Relaxed point defects in CdSiP2 (Pna21)

Each is one defect in a periodic cell, named by the atoms that it adds and removes. Nearby atoms may have rearranged, and its site needn't be the most stable one. Unless it was free, the lattice is the bulk crystal's, which may come from another functional.

One P vacancy (Cd24P47Si24, charge +3), relaxed in r2SCAN:
95
Lattice="6.6126 -8.0355 0 -6.6126 -8.0355 0 0 0 -19.2029" pbc="T T T"
Cd -1.946 -3.006 -19.196
P -2.099 -7.203 -16.956
P 4.517 -7.209 -16.95
P 1.212 -4.828 -16.958
P 1.213 -12.874 -16.944
P -1.816 -10.858 -16.699
P -5.113 -9.207 -16.67
P 1.514 -9.226 -16.645
P -1.801 -2.83 -16.628
Cd 0.297 -7.049 -16.1
Cd 3.599 -4.992 -16.071
Cd 0.289 -15.082 -16.043
Si 0.312 -11.038 -16.044
Si -2.976 -9.047 -16.039
Si 3.653 -9.041 -15.999
Cd -3.009 -5.013 -16.032
Si 0.352 -2.993 -16.021
P 0.327 -11.22 -13.785
P -2.901 -8.866 -13.786
P 0.462 -3.167 -13.766
P 3.747 -8.848 -13.713
P 0.658 -14.878 -13.477
P 0.639 -6.832 -13.533
P 3.952 -5.224 -13.513
P -2.636 -5.209 -13.425
Cd 2.746 -11.101 -13.228
Si -0.53 -13.083 -12.855
Cd -0.53 -8.984 -12.911
Si -3.81 -7.047 -12.858
Si 2.758 -7.012 -12.871
Si -0.46 -4.994 -12.892
Cd -3.769 -11.068 -12.832
Cd -0.47 -1.004 -12.829
P -0.439 -12.861 -10.603
P -3.64 -7.275 -10.614
P 2.886 -7.183 -10.602
P -0.439 -4.91 -10.613
P -0.187 -9.296 -10.366
P -3.453 -10.898 -10.278
P -0.114 -1.16 -10.267
Si -4.544 -9.057 -9.593
Cd 1.684 -13.504 -9.504
Si -1.33 -11.084 -9.547
Si 1.627 -8.556 -9.462
Cd -1.357 -7.055 -9.541
Cd 5.214 -7.006 -9.541
Cd 1.975 -5.006 -9.531
Si -0.694 -3.11 -9.456
P -1.215 -11.229 -7.314
P -4.503 -8.86 -7.343
P 2.046 -8.802 -7.336
P -1.151 -3.204 -7.328
P 1.817 -13.238 -7.037
P -1.496 -6.862 -7.029
P 5.117 -6.849 -7.021
P 1.808 -5.188 -7.005
Cd 2.986 -11.043 -6.44
Si -3.631 -7.037 -6.352
Si -0.34 -13.056 -6.348
Cd -3.595 -11.045 -6.342
Cd -0.341 -9.042 -6.31
Si 2.985 -6.986 -6.327
Si -0.33 -5.063 -6.314
Cd -0.256 -0.963 -6.344
P -0.424 -12.88 -4.122
P -3.738 -7.21 -4.124
P 2.877 -7.206 -4.109
P -0.439 -4.85 -4.098
P 2.665 -10.85 -3.91
P -0.643 -1.193 -3.851
P -3.955 -10.861 -3.841
P -0.647 -9.225 -3.818
Cd 0.495 -15.076 -3.16
Si 0.523 -11.049 -3.208
Si -2.802 -9.036 -3.19
Si 3.824 -9.04 -3.204
Cd -2.833 -5.004 -3.17
Cd 3.807 -5.006 -3.16
Si 0.512 -3.011 -3.192
Cd 0.497 -7.038 -3.147
P 0.442 -11.224 -0.97
P -2.896 -8.852 -0.958
P 3.725 -8.874 -0.964
P 0.412 -3.189 -0.958
P 0.155 -14.895 -0.64
P 0.162 -6.859 -0.63
P -3.151 -5.181 -0.645
P 3.464 -5.194 -0.641
Cd -1.937 -11.037 -0.055
Si 1.3 -13.06 -0.009
Cd -5.257 -9.045 -0.02
Cd 1.368 -9.044 -0.006
Si -2.006 -7.015 -0.018
Si 4.605 -7.033 -0.017
Si 1.3 -5.016 -0.014

One P vacancy (Cd24P47Si24, charge -3), loosely relaxed in r2SCAN:
95
Lattice="6.6126 -8.0355 0 -6.6126 -8.0355 0 0 0 -19.2029" pbc="T T T"
Si 1.313 -13.059 -19.198
Cd -5.237 -9.062 -19.201
Cd 1.375 -9.051 -19.166
Si 4.635 -7.037 -19.183
Si 1.313 -5.032 -19.193
Cd -1.916 -2.996 -19.196
P -2.026 -7.238 -16.983
P 1.267 -12.874 -16.939
P 4.614 -7.2 -16.918
P 1.268 -4.835 -16.933
P -1.718 -10.892 -16.684
P -5.035 -9.218 -16.664
P -1.722 -2.789 -16.652
P 1.573 -9.212 -16.617
Cd -2.932 -5.002 -16.085
Si 0.405 -11.043 -15.955
Si -2.886 -9.081 -15.998
Cd 0.332 -7.036 -15.951
Cd 3.665 -5.006 -15.954
Si 0.412 -2.985 -15.963
Cd 0.408 -15.079 -15.874
Si 3.72 -9.022 -15.948
P -2.803 -8.771 -13.795
P 0.492 -11.204 -13.712
P 3.828 -8.813 -13.708
P 0.557 -3.146 -13.727
P -2.54 -5.111 -13.611
P 0.847 -14.837 -13.356
P 0.695 -6.809 -13.438
P 4.039 -5.164 -13.426
Si -0.407 -13.067 -12.768
Cd 2.896 -11.042 -12.767
Si 2.845 -6.984 -12.788
Si -0.461 -4.948 -12.803
Cd -3.668 -10.935 -12.708
Cd -0.481 -9.012 -12.721
Si -3.547 -6.911 -12.658
Cd -0.368 -0.943 -12.733
P -0.643 -4.963 -10.559
P -0.319 -12.894 -10.527
P 2.872 -7.177 -10.545
P -3.519 -11.015 -10.155
P 3.096 -10.78 -10.237
P -0.35 -9.11 -10.174
P -0.027 -1.174 -10.204
Cd -2.676 -7.034 -10.127
Cd 2.105 -13.129 -9.671
Si -1.297 -2.985 -9.652
Si -1.31 -11.091 -9.626
Si 1.883 -9.005 -9.646
Cd 5.276 -7.059 -9.631
Cd 1.743 -5.086 -9.648
Si -4.422 -9.02 -9.504
P 2.024 -8.879 -7.365
P -1.255 -3.209 -7.373
P -1.229 -11.259 -7.342
P -1.629 -6.846 -7.255
P -4.593 -8.943 -7.227
P 1.727 -13.292 -7.05
P 1.718 -5.245 -7.052
P 5.049 -6.861 -7.048
Cd 2.947 -11.111 -6.503
Cd -0.404 -8.957 -6.512
Si -0.449 -5.094 -6.45
Si -0.376 -13.084 -6.38
Cd -3.619 -11.142 -6.418
Si -3.688 -7.068 -6.395
Si 2.904 -7.05 -6.415
Cd -0.367 -1.011 -6.408
P -0.478 -4.864 -4.175
P -0.472 -12.895 -4.121
P -3.74 -7.225 -4.132
P 2.844 -7.233 -4.15
P -3.977 -10.899 -3.86
P 2.63 -10.87 -3.913
P -0.683 -9.25 -3.918
P -0.68 -1.211 -3.853
Cd 0.49 -15.089 -3.208
Si 0.491 -11.057 -3.239
Si -2.819 -9.065 -3.229
Si 3.783 -9.056 -3.217
Cd 0.454 -7.055 -3.23
Cd 3.773 -5.05 -3.176
Cd -2.84 -5.015 -3.197
Si 0.484 -3.044 -3.233
P 0.448 -11.224 -0.98
P -2.875 -8.878 -0.981
P 3.727 -8.864 -0.958
P 0.432 -3.212 -0.976
P 0.174 -14.898 -0.655
P 0.177 -6.868 -0.673
P -3.134 -5.193 -0.649
P 3.475 -5.211 -0.635
Cd -1.91 -11.057 -0.018
Si -1.982 -7.042 -0.023

One P vacancy (Cd24P47Si24, charge +1), relaxed in r2SCAN:
95
Lattice="6.6126 -8.0355 0 -6.6126 -8.0355 0 0 0 -19.2029" pbc="T T T"
Cd -1.941 -2.999 -19.195
P 1.216 -4.833 -16.951
P 1.221 -12.866 -16.941
P -2.087 -7.201 -16.943
P 4.529 -7.212 -16.936
P -1.8 -10.856 -16.67
P -5.096 -9.217 -16.659
P 1.516 -9.213 -16.642
P -1.794 -2.828 -16.629
Cd 0.308 -15.082 -16.024
Si 0.335 -11.031 -16.015
Si -2.959 -9.041 -16.004
Si 3.652 -9.046 -15.978
Cd 0.3 -7.037 -16.018
Cd -3.008 -5.005 -15.994
Cd 3.605 -4.996 -16.036
Si 0.355 -3 -15.994
P 0.36 -11.209 -13.764
P -2.868 -8.852 -13.756
P 3.749 -8.844 -13.705
P 0.438 -3.178 -13.744
P 0.661 -14.874 -13.472
P 0.642 -6.825 -13.471
P 3.953 -5.203 -13.49
P -2.665 -5.187 -13.414
Cd 2.758 -11.059 -12.992
Si -0.517 -13.065 -12.846
Cd -3.791 -11.046 -12.798
Cd -0.506 -9.004 -12.77
Si -3.812 -7.043 -12.828
Si 2.788 -7.009 -12.814
Si -0.497 -4.998 -12.809
Cd -0.474 -0.995 -12.78
P -0.411 -12.838 -10.605
P -3.635 -7.301 -10.588
P 2.844 -7.206 -10.577
P -0.474 -4.793 -10.562
P -3.458 -10.905 -10.257
P -0.085 -9.243 -10.256
P -0.167 -1.135 -10.247
Si 2.142 -9.133 -9.654
Si -1.283 -11.027 -9.597
Si -4.587 -9.081 -9.597
Cd -1.27 -7.031 -9.591
Cd 5.201 -6.983 -9.629
Cd 1.905 -5.022 -9.57
Si -1.324 -2.946 -9.594
Cd 1.736 -13.447 -9.513
P 2.106 -8.855 -7.397
P -1.226 -3.179 -7.359
P -1.217 -11.223 -7.342
P -4.524 -8.867 -7.341
P -1.5 -6.861 -7.051
P 5.11 -6.83 -7.067
P 1.822 -13.215 -7.026
P 1.788 -5.202 -7.035
Si -0.346 -13.05 -6.379
Cd -3.601 -11.067 -6.385
Cd 3.017 -11.007 -6.383
Cd -0.269 -9.034 -6.409
Si -3.638 -7.036 -6.381
Si 2.975 -7.029 -6.396
Si -0.363 -5.029 -6.385
Cd -0.306 -0.97 -6.407
P 2.87 -7.225 -4.153
P -0.433 -12.878 -4.138
P -3.742 -7.214 -4.139
P -0.442 -4.838 -4.143
P -3.956 -10.866 -3.859
P 2.651 -10.866 -3.861
P -0.645 -9.225 -3.875
P -0.653 -1.19 -3.876
Cd 0.487 -15.075 -3.181
Si 0.505 -11.045 -3.211
Si -2.794 -9.04 -3.217
Si 3.814 -9.043 -3.213
Cd 0.489 -7.033 -3.189
Cd -2.816 -5.018 -3.179
Cd 3.793 -5.029 -3.186
Si 0.505 -3.01 -3.218
P 0.424 -11.225 -0.966
P -2.884 -8.853 -0.972
P 3.728 -8.864 -0.966
P 0.414 -3.19 -0.973
P 0.16 -14.895 -0.643
P 0.16 -6.858 -0.65
P -3.147 -5.183 -0.644
P 3.464 -5.194 -0.646
Si 1.302 -13.056 -0.004
Cd -1.944 -11.036 -0.026
Cd -5.244 -9.052 -0.015
Cd 1.369 -9.045 -0.003
Si -2.003 -7.018 -0.008
Si 4.61 -7.031 -0.004
Si 1.299 -5.018 -0.012

One P vacancy (Cd24P47Si24, charge -1), relaxed in r2SCAN:
95
Lattice="6.6126 -8.0355 0 -6.6126 -8.0355 0 0 0 -19.2029" pbc="T T T"
Cd -1.918 -11.039 -19.177
Cd -5.23 -9.063 -19.198
Cd 1.371 -9.05 -19.179
Si 4.637 -7.026 -19.192
P 1.243 -12.852 -16.956
P -2.032 -7.201 -16.966
P 4.598 -7.174 -16.928
P 1.265 -4.816 -16.94
P -1.719 -2.766 -16.662
P -1.742 -10.834 -16.626
P -5.043 -9.198 -16.647
P 1.57 -9.19 -16.627
Cd -2.951 -4.96 -16.135
Si 0.4 -11.016 -15.972
Si -2.91 -9.014 -15.957
Si 3.718 -9.004 -15.973
Cd 0.337 -7.015 -15.979
Cd 3.653 -4.979 -15.979
Si 0.408 -2.975 -15.967
Cd 0.384 -15.058 -15.924
P 0.497 -11.212 -13.731
P -2.818 -8.759 -13.725
P 3.84 -8.802 -13.731
P 0.543 -3.142 -13.722
P -2.535 -5.103 -13.65
P 0.694 -6.803 -13.454
P 0.839 -14.831 -13.395
P 4.022 -5.164 -13.441
Cd 2.906 -11.03 -12.852
Si -0.421 -13.072 -12.82
Cd -0.447 -9.021 -12.794
Si 2.842 -6.994 -12.816
Si -0.468 -4.949 -12.821
Cd -0.363 -0.932 -12.751
Cd -3.691 -10.961 -12.726
Si -3.568 -6.856 -12.682
P -0.392 -12.945 -10.564
P 2.857 -7.189 -10.568
P -0.664 -4.962 -10.559
P 3.138 -10.769 -10.309
P -3.524 -10.977 -10.166
P -0.346 -9.168 -10.229
P -0.017 -1.174 -10.211
Cd -2.418 -7.241 -10.133
Si -1.343 -11.116 -9.625
Si 1.874 -8.992 -9.647
Cd 5.239 -7.109 -9.618
Cd 1.739 -5.091 -9.632
Si -1.275 -2.989 -9.63
Cd 1.903 -12.823 -9.496
Si -4.439 -9.004 -9.426
P -1.22 -11.285 -7.354
P 2.014 -8.897 -7.369
P -1.265 -3.223 -7.366
P -1.633 -6.867 -7.278
P -4.593 -8.988 -7.172
P 5.046 -6.894 -7.055
P 1.725 -5.264 -7.059
P 1.77 -13.339 -7.016
Cd -0.41 -8.983 -6.497
Si -0.441 -5.102 -6.45
Si -0.386 -13.121 -6.39
Cd -3.6 -11.187 -6.375
Cd 2.959 -11.101 -6.437
Si -3.655 -7.128 -6.359
Si 2.901 -7.071 -6.404
Cd -0.378 -1.034 -6.373
P -0.472 -4.885 -4.178
P -0.44 -12.913 -4.14
P -3.722 -7.234 -4.111
P 2.852 -7.243 -4.146
P 2.641 -10.88 -3.886
P -0.677 -9.252 -3.921
P -3.959 -10.91 -3.843
P -0.67 -1.224 -3.843
Cd 0.501 -15.108 -3.193
Si 0.493 -11.06 -3.24
Si -2.805 -9.075 -3.208
Si 3.795 -9.06 -3.205
Cd 0.465 -7.067 -3.207
Cd 3.796 -5.065 -3.174
Cd -2.823 -5.023 -3.174
Si 0.496 -3.06 -3.236
P 0.428 -11.223 -0.986
P -2.867 -8.876 -0.964
P 3.726 -8.855 -0.955
P 0.434 -3.21 -0.983
P 0.18 -14.9 -0.653
P 0.176 -6.862 -0.663
P -3.131 -5.184 -0.638
P 3.488 -5.195 -0.633
Si 1.309 -13.051 -0.012
Si -1.984 -7.033 -0.018
Si 1.319 -5.025 0.002
Cd -1.912 -2.985 -0.004

One P vacancy (Cd24P47Si24, charge +2, atomic moments summing to 0.4 μB), loosely relaxed in r2SCAN:
95
Lattice="6.6126 -8.0355 0 -6.6126 -8.0355 0 0 0 -19.2029" pbc="T T T"
Cd -1.947 -3.002 -19.199
P -2.097 -7.205 -16.953
P 1.21 -4.831 -16.954
P 1.214 -12.872 -16.943
P 4.518 -7.212 -16.944
P -1.815 -10.859 -16.686
P -5.111 -9.215 -16.664
P 1.512 -9.222 -16.645
P -1.801 -2.831 -16.635
Cd 0.295 -7.045 -16.06
Cd 0.294 -15.084 -16.032
Si 0.317 -11.036 -16.033
Si -2.974 -9.045 -16.023
Si 3.651 -9.046 -15.991
Cd -3.01 -5.011 -16.018
Cd 3.597 -4.997 -16.05
Si 0.348 -2.999 -16.004
P 0.337 -11.217 -13.778
P -2.891 -8.861 -13.773
P 0.443 -3.181 -13.752
P 3.754 -8.851 -13.713
P 0.658 -14.878 -13.475
P 0.642 -6.836 -13.507
P 3.952 -5.218 -13.498
P -2.641 -5.208 -13.427
Cd 2.755 -11.094 -13.156
Si -0.523 -13.077 -12.848
Cd -3.787 -11.062 -12.819
Cd -0.523 -8.996 -12.849
Si -3.812 -7.044 -12.844
Si 2.771 -7.018 -12.849
Si -0.474 -5.007 -12.835
Cd -0.468 -1.005 -12.793
P -0.418 -12.85 -10.601
P -3.637 -7.28 -10.603
P 2.898 -7.196 -10.595
P -0.369 -4.863 -10.582
P -3.444 -10.895 -10.274
P -0.2 -9.231 -10.308
P -0.119 -1.158 -10.254
Si -1.306 -11.058 -9.572
Si -4.556 -9.066 -9.597
Cd -1.332 -6.987 -9.562
Cd 5.243 -7.016 -9.585
Cd 1.718 -13.468 -9.508
Si 1.804 -8.768 -9.525
Cd 1.99 -5.007 -9.541
Si -1.068 -3.038 -9.549
P -1.21 -11.228 -7.329
P -4.504 -8.862 -7.344
P 2.07 -8.828 -7.34
P -1.184 -3.192 -7.34
P 1.822 -13.23 -7.031
P -1.492 -6.857 -7.037
P 5.124 -6.842 -7.044
P 1.806 -5.198 -7.016
Si -0.338 -13.054 -6.363
Cd -3.593 -11.055 -6.365
Cd 3.023 -11.04 -6.418
Si -3.629 -7.036 -6.365
Si 2.994 -6.999 -6.356
Cd -0.273 -0.972 -6.378
Cd -0.319 -9.039 -6.348
Si -0.338 -5.04 -6.349
P -0.429 -12.88 -4.129
P -3.739 -7.211 -4.13
P 2.874 -7.216 -4.128
P -0.435 -4.844 -4.12
P -3.956 -10.864 -3.851
P 2.655 -10.858 -3.891
P -0.648 -1.195 -3.864
P -0.649 -9.224 -3.839
Cd 0.49 -15.077 -3.173
Si 0.515 -11.047 -3.21
Si -2.802 -9.038 -3.201
Si 3.819 -9.045 -3.211
Cd 0.494 -7.035 -3.166
Cd -2.823 -5.008 -3.177
Cd 3.8 -5.015 -3.172
Si 0.51 -3.011 -3.201
P 0.427 -11.226 -0.97
P -2.895 -8.853 -0.964
P 3.723 -8.868 -0.968
P 0.412 -3.189 -0.963
P 0.153 -14.894 -0.644
P 0.159 -6.861 -0.639
P -3.153 -5.182 -0.646
P 3.461 -5.196 -0.643
Si 1.297 -13.058 -0.006
Cd -1.946 -11.037 -0.04
Cd -5.256 -9.046 -0.015
Cd 1.366 -9.048 -0.004
Si -2.007 -7.017 -0.015
Si 4.604 -7.033 -0.011
Si 1.297 -5.018 -0.012

One P vacancy (Cd24P47Si24, charge -2, atomic moments summing to 0.4 μB), loosely relaxed in r2SCAN:
95
Lattice="6.6126 -8.0355 0 -6.6126 -8.0355 0 0 0 -19.2029" pbc="T T T"
Cd -1.912 -11.049 -19.195
Cd -5.231 -9.063 -19.2
Cd 1.373 -9.053 -19.172
Si 4.634 -7.033 -19.19
Si 1.315 -5.03 -19.198
P -2.026 -7.22 -16.972
P 1.253 -12.865 -16.946
P 4.603 -7.191 -16.924
P 1.27 -4.83 -16.935
P -5.036 -9.209 -16.654
P -1.715 -2.776 -16.657
P -1.73 -10.863 -16.648
P 1.575 -9.204 -16.62
Cd -2.939 -4.979 -16.118
Si 0.405 -11.03 -15.959
Si -2.897 -9.046 -15.975
Si 3.72 -9.017 -15.955
Cd 0.338 -7.029 -15.962
Cd 3.661 -4.996 -15.963
Si 0.415 -2.984 -15.964
Cd 0.391 -15.071 -15.907
P -2.805 -8.772 -13.757
P 0.497 -11.211 -13.718
P 3.836 -8.812 -13.714
P 0.551 -3.147 -13.724
P -2.539 -5.102 -13.639
P 0.837 -14.837 -13.383
P 0.692 -6.805 -13.443
P 4.03 -5.168 -13.429
Si -0.416 -13.07 -12.79
Cd 2.9 -11.035 -12.793
Si 2.842 -6.993 -12.8
Si -0.468 -4.948 -12.811
Cd -3.681 -10.954 -12.714
Cd -0.457 -9.019 -12.747
Si -3.563 -6.883 -12.701
Cd -0.365 -0.942 -12.739
P 2.865 -7.19 -10.556
P -0.651 -4.965 -10.557
P -0.335 -12.917 -10.544
P 3.11 -10.785 -10.26
P -3.513 -10.997 -10.159
P -0.355 -9.125 -10.194
Cd -2.599 -7.103 -10.155
P -0.025 -1.173 -10.206
Cd 2.067 -13.077 -9.62
Si -1.312 -11.1 -9.626
Si 1.875 -9.004 -9.643
Cd 5.259 -7.074 -9.627
Cd 1.746 -5.091 -9.638
Si -1.291 -2.986 -9.643
Si -4.435 -9.017 -9.459
P 2.018 -8.883 -7.364
P -1.261 -3.21 -7.369
P -1.225 -11.269 -7.348
P -1.635 -6.848 -7.258
P -4.593 -8.96 -7.195
P 5.045 -6.871 -7.054
P 1.72 -5.247 -7.054
P 1.75 -13.309 -7.04
Cd 2.949 -11.103 -6.475
Cd -0.409 -8.964 -6.509
Si -0.378 -13.098 -6.388
Cd -3.609 -11.158 -6.397
Si -3.677 -7.088 -6.372
Si 2.901 -7.054 -6.411
Si -0.447 -5.091 -6.449
Cd -0.375 -1.015 -6.392
P -0.478 -4.872 -4.174
P -0.457 -12.904 -4.133
P -3.732 -7.228 -4.118
P 2.848 -7.236 -4.149
P -3.971 -10.9 -3.851
P 2.632 -10.871 -3.9
P -0.682 -9.246 -3.921
P -0.676 -1.214 -3.85
Cd 0.493 -15.096 -3.199
Si 0.488 -11.056 -3.242
Si -2.812 -9.068 -3.215
Si 3.789 -9.056 -3.212
Cd 0.46 -7.058 -3.219
Cd 3.783 -5.054 -3.178
Cd -2.835 -5.015 -3.185
Si 0.488 -3.05 -3.235
P 0.438 -11.226 -0.985
P -2.868 -8.878 -0.968
P 3.725 -8.862 -0.957
P 0.433 -3.211 -0.98
P 0.176 -14.901 -0.653
P 0.177 -6.867 -0.668
P -3.133 -5.188 -0.642
P 3.481 -5.202 -0.635
Si 1.311 -13.056 -0.004
Si -1.982 -7.036 -0.019
Cd -1.913 -2.991 0

One Cd vacancy (Cd23P48Si24, charge -2), loosely relaxed in r2SCAN:
95
Lattice="6.6126 -8.0355 0 -6.6126 -8.0355 0 0 0 -19.2029" pbc="T T T"
Si 1.302 -13.057 -19.189
Cd -1.935 -11.029 -19.179
Cd -5.243 -9.056 -19.175
Cd 1.371 -9.061 -19.183
Si -2.004 -7.018 -19.177
Si 4.613 -7.032 -19.183
Si 1.301 -5.02 -19.193
Cd -1.941 -2.995 -19.15
P 1.237 -12.869 -16.942
P -2.107 -7.18 -16.916
P 4.533 -7.224 -16.927
P 1.216 -4.842 -16.936
P 1.512 -9.231 -16.654
P -1.782 -10.863 -16.635
P -5.089 -9.227 -16.629
P -1.802 -2.821 -16.613
Cd 0.313 -15.069 -15.973
Si -2.945 -9.048 -15.966
Cd 0.297 -7.061 -15.975
Cd 3.615 -5.011 -15.994
Si 0.341 -3.008 -15.961
Si 0.356 -11.052 -15.931
Si 3.632 -9.039 -15.905
Cd -3.02 -4.978 -15.836
P 0.668 -11.306 -13.74
P 3.573 -9.002 -13.671
P -2.812 -8.869 -13.731
P 0.42 -3.214 -13.724
P 0.643 -6.842 -13.452
P 3.98 -5.214 -13.474
P 0.641 -14.942 -13.441
P -2.776 -5.068 -13.311
Si -0.459 -13.042 -12.874
Cd -0.363 -9.15 -12.855
Si 2.822 -7.062 -12.854
Cd -3.798 -11.062 -12.814
Si -3.775 -7.017 -12.843
Si -0.587 -5.049 -12.822
Cd -0.637 -1.033 -12.825
P -0.405 -12.886 -10.602
P -3.73 -7.208 -10.583
P 2.886 -7.195 -10.588
P -0.411 -4.841 -10.57
P 3.206 -10.832 -10.462
P -3.453 -10.879 -10.261
P -0.132 -9.213 -10.272
P -0.148 -1.193 -10.27
Cd 2.009 -12.959 -9.731
Si -1.277 -11.051 -9.651
Si 2.059 -9.082 -9.667
Cd -1.361 -7.034 -9.653
Cd 5.26 -7.032 -9.662
Si -4.607 -9.041 -9.636
Cd 1.941 -5.033 -9.633
Si -1.341 -3.013 -9.639
P -1.222 -11.238 -7.374
P -4.531 -8.857 -7.361
P 2.092 -8.863 -7.38
P -1.227 -3.206 -7.36
P 1.79 -13.243 -7.111
P -1.518 -6.852 -7.068
P 5.094 -6.849 -7.078
P 1.79 -5.211 -7.054
Si -0.343 -13.067 -6.421
Cd -3.608 -11.064 -6.435
Cd 2.997 -11.07 -6.44
Cd -0.292 -9.029 -6.445
Si -3.659 -7.015 -6.415
Si 2.959 -7.034 -6.406
Si -0.355 -5.031 -6.402
Cd -0.311 -0.995 -6.44
P -0.432 -12.878 -4.164
P -3.746 -7.206 -4.157
P 2.872 -7.217 -4.15
P -0.437 -4.844 -4.146
P -3.962 -10.858 -3.878
P 2.649 -10.862 -3.887
P -0.657 -9.229 -3.888
P -0.656 -1.195 -3.884
Cd 0.486 -15.072 -3.187
Si 0.505 -11.05 -3.223
Si -2.804 -9.031 -3.218
Si 3.81 -9.042 -3.214
Cd 0.488 -7.04 -3.182
Cd -2.817 -5.014 -3.181
Cd 3.799 -5.017 -3.187
Si 0.504 -3.013 -3.216
P 0.419 -11.233 -0.978
P -2.884 -8.852 -0.966
P 3.731 -8.862 -0.968
P 0.415 -3.193 -0.968
P 0.162 -14.898 -0.647
P 0.159 -6.861 -0.641
P -3.144 -5.184 -0.644
P 3.469 -5.192 -0.643

One Cd vacancy (Cd23P48Si24, charge -1, atomic moments summing to 0.5 μB), loosely relaxed in r2SCAN:
95
Lattice="6.6126 -8.0355 0 -6.6126 -8.0355 0 0 0 -19.2029" pbc="T T T"
Cd -1.932 -11.033 -19.188
Cd -5.241 -9.057 -19.186
Si -2.005 -7.017 -19.188
Si 4.609 -7.035 -19.189
Si 1.3 -5.02 -19.199
Cd -1.941 -2.995 -19.168
P 1.23 -12.88 -16.953
P -2.1 -7.189 -16.921
P 4.532 -7.221 -16.925
P 1.212 -4.838 -16.94
P 1.511 -9.219 -16.668
P -1.777 -10.867 -16.631
P -5.086 -9.23 -16.632
P -1.804 -2.813 -16.622
Cd 0.311 -15.079 -15.988
Si 0.373 -11.048 -15.971
Si -2.943 -9.05 -15.974
Cd 0.297 -7.054 -15.988
Cd 3.607 -5.01 -16.012
Si 0.339 -3.006 -15.971
Si 3.626 -9.038 -15.918
Cd -3.017 -4.975 -15.908
P 0.632 -11.283 -13.755
P 3.559 -8.965 -13.671
P -2.802 -8.868 -13.736
P 0.419 -3.193 -13.726
P 0.617 -6.812 -13.462
P 3.987 -5.191 -13.489
P 0.622 -14.961 -13.449
P -2.773 -5.135 -13.372
Si -0.445 -13.057 -12.851
Cd -3.803 -11.051 -12.801
Cd -0.365 -9.115 -12.826
Si -3.806 -7.054 -12.807
Si 2.811 -7.023 -12.839
Si -0.577 -5.004 -12.788
Cd -0.645 -1.047 -12.799
P -0.402 -12.886 -10.591
P -3.73 -7.209 -10.558
P 2.888 -7.187 -10.586
P 3.217 -10.855 -10.453
P -0.408 -4.839 -10.549
P -3.453 -10.88 -10.26
P -0.135 -9.213 -10.269
P -0.151 -1.19 -10.261
Cd 2.001 -12.969 -9.696
Si 2.058 -9.079 -9.682
Si -1.279 -11.053 -9.641
Si -4.608 -9.048 -9.62
Cd -1.356 -7.034 -9.63
Cd 5.261 -7.03 -9.647
Cd 1.95 -5.03 -9.614
Si -1.329 -3.011 -9.615
P -1.219 -11.239 -7.37
P -4.527 -8.861 -7.354
P 2.101 -8.871 -7.398
P -1.228 -3.204 -7.345
P 1.795 -13.243 -7.1
P -1.512 -6.857 -7.06
P 5.1 -6.851 -7.076
P 1.794 -5.214 -7.05
Si -0.341 -13.069 -6.417
Cd -3.604 -11.067 -6.424
Cd 2.996 -11.07 -6.427
Cd -0.284 -9.034 -6.442
Si -3.655 -7.019 -6.409
Si 2.964 -7.04 -6.411
Si -0.351 -5.035 -6.398
Cd -0.306 -0.993 -6.429
P -0.432 -12.88 -4.163
P -3.744 -7.208 -4.153
P 2.872 -7.223 -4.156
P -0.434 -4.845 -4.146
P -3.958 -10.861 -3.873
P 2.65 -10.865 -3.882
P -0.654 -9.229 -3.888
P -0.654 -1.196 -3.88
Cd 0.486 -15.073 -3.19
Si 0.504 -11.05 -3.227
Si -2.8 -9.033 -3.219
Si 3.812 -9.044 -3.219
Cd 0.49 -7.041 -3.186
Cd -2.815 -5.015 -3.185
Cd 3.799 -5.023 -3.19
Si 0.507 -3.013 -3.217
P 0.418 -11.235 -0.982
P -2.882 -8.855 -0.964
P 3.73 -8.864 -0.97
P 0.416 -3.194 -0.968
P 0.159 -14.903 -0.647
P 0.158 -6.861 -0.643
P -3.145 -5.184 -0.646
P 3.468 -5.193 -0.641
Si 1.3 -13.061 -0.002
Cd 1.369 -9.059 -0.004
